Relaxed structures: Fd-3m LaRu2(111) on Fd-3m HfMo2(111)

1 cell of LaRu2(111) on 1 of HfMo2(111), with [01-1] along [10-1]; the film is strained by −1.6% and −1.6% in the plane and +3.1% along its normal. The learned potential PET-MAD placed the film on the substrate, for up to three pairs of terminations. DFT then relaxed up to 6 Å on each side of the interface, with the rest of the substrate held and the rest of the film rigid, and the same atoms of each slab alone.

The interface (6 Hf, 6 La, 12 Mo and 12 Ru atoms), relaxed in r2SCAN+rVV10:
36
Lattice="5.3282 0 0 -2.6641 4.6144 0 0 0 40.32" pbc="T T F"
Mo -0.001 0.01 7.395
Hf 0.005 3.092 7.855
Mo 1.351 0.783 9.321
Mo 3.988 0.783 9.324
Mo 2.669 3.063 9.322
Hf 0.003 3.08 10.965
Mo 2.667 1.539 11.486
Hf 0.001 0.003 12.047
Mo 2.664 0 13.661
Mo -1.332 2.307 13.661
Mo 1.332 2.307 13.661
Hf -2.661 4.613 15.288
Mo 0 3.076 15.807
Hf 2.662 1.539 16.392
Mo 0 1.538 17.963
Mo -1.325 3.841 17.98
Mo 1.333 3.845 17.962
Hf 2.681 1.529 19.74
Ru -2.655 4.611 20.102
La 0.02 3.065 20.921
Ru 1.333 0.742 22.317
Ru 4.003 0.766 22.331
Ru 2.683 3.101 22.313
La 0.037 3.051 24.096
Ru 2.696 1.516 24.515
La -2.622 4.583 25.212
Ru 2.718 0.024 26.848
Ru -1.295 2.263 26.843
Ru 1.343 2.293 26.895
La -2.588 4.563 28.555
Ru 0.071 3.036 29.184
La 2.747 1.487 29.665
Ru 0.084 1.524 31.417
Ru -1.305 3.834 31.43
Ru 1.413 3.801 31.428
La 2.778 1.468 32.969

The strained slab of Fd-3m LaRu2(111) alone (6 La and 12 Ru atoms), relaxed in r2SCAN+rVV10:
18
Lattice="5.3282 0 0 -2.6641 4.6144 0 0 0 25.6" pbc="T T F"
Ru 5.317 0.018 6.544
La 0.004 3.059 6.552
Ru 1.427 0.828 8.313
Ru 3.894 0.834 8.324
Ru 2.66 2.972 8.315
La 0 3.071 10.076
Ru 2.625 1.538 10.73
La -2.654 4.599 11.228
Ru 2.735 0.03 12.96
Ru -1.278 2.269 12.956
Ru 1.36 2.299 13.008
La -2.571 4.568 14.669
Ru 0.087 3.042 15.297
La 2.764 1.492 15.778
Ru 0.1 1.529 17.53
Ru -1.289 3.84 17.543
Ru 1.43 3.807 17.541
La 2.794 1.474 19.082

The interface (6 Hf, 6 La, 12 Mo and 12 Ru atoms), relaxed in r2SCAN+rVV10:
36
Lattice="5.3282 0 0 -2.6641 4.6144 0 0 0 40.32" pbc="T T F"
Hf 2.669 1.548 7.245
Mo 0.009 0.002 7.661
Hf 0.009 3.083 8.177
Mo 1.337 0.77 9.777
Mo 4.001 0.77 9.781
Mo 2.668 3.074 9.78
Hf 0.003 3.079 11.406
Mo 2.664 1.537 11.929
Hf 0 0 12.472
Mo 1.334 2.296 14.1
Mo 3.99 2.299 14.109
Mo -0.004 4.609 14.112
Hf 2.658 4.599 15.735
Mo -0.003 3.056 16.252
Hf 2.658 1.517 16.86
Mo -0.003 1.529 18.411
Mo -1.321 3.808 18.416
Mo 1.314 3.803 18.403
Ru 2.653 4.518 20.422
La 2.62 1.49 20.726
Ru -0.057 1.585 22.639
Ru 1.482 4.016 22.614
Ru -1.165 3.737 22.693
La 2.595 1.658 24.334
Ru -0.064 3.249 24.971
La -0.028 0.132 25.548
Ru 2.696 0.154 27.249
Ru -1.246 2.443 27.201
Ru 1.35 2.424 27.197
La 0.032 0.079 28.909
Ru 2.703 1.628 29.537
La 0.035 3.15 30.018
Ru 4.036 0.848 31.781
Ru 1.4 0.86 31.771
Ru 2.706 3.218 31.783
La 0.034 3.114 33.323

The interface (6 Hf, 6 La, 12 Mo and 12 Ru atoms), relaxed in r2SCAN+rVV10:
36
Lattice="5.3282 0 0 -2.6641 4.6144 0 0 0 40.32" pbc="T T F"
Mo 1.289 0.737 7.449
Mo 4.044 0.738 7.448
Mo 2.661 3.127 7.457
Hf 0 3.077 8.923
Mo 2.664 1.537 9.504
Hf 5.326 0 10.042
Mo -1.331 2.306 11.642
Mo 1.331 2.306 11.642
Mo -0.002 4.61 11.64
Hf 0 0 13.259
Mo 0.001 3.078 13.816
Hf 2.666 1.534 14.35
Mo 0.007 1.537 15.996
Mo -1.323 3.84 15.977
Mo 1.33 3.839 15.98
Hf 2.673 1.563 17.527
Mo 0.01 0.03 18.14
Hf 0.012 2.859 18.747
Ru 2.684 3.264 19.997
La 2.684 0.627 20.683
Ru 1.219 2.822 22.225
Ru -0.011 0.279 22.337
Ru -1.224 2.804 22.286
La 2.599 0.557 24.04
Ru -0.085 2.092 24.571
La 2.591 3.587 25.195
Ru 1.259 1.219 26.835
Ru 3.991 1.238 26.839
Ru -0.06 3.563 26.886
La 2.604 3.488 28.547
Ru 2.612 0.423 29.175
La -0.056 1.944 29.656
Ru 2.615 2.013 31.421
Ru -1.356 4.269 31.409
Ru 1.281 4.257 31.419
La -0.057 1.909 32.961
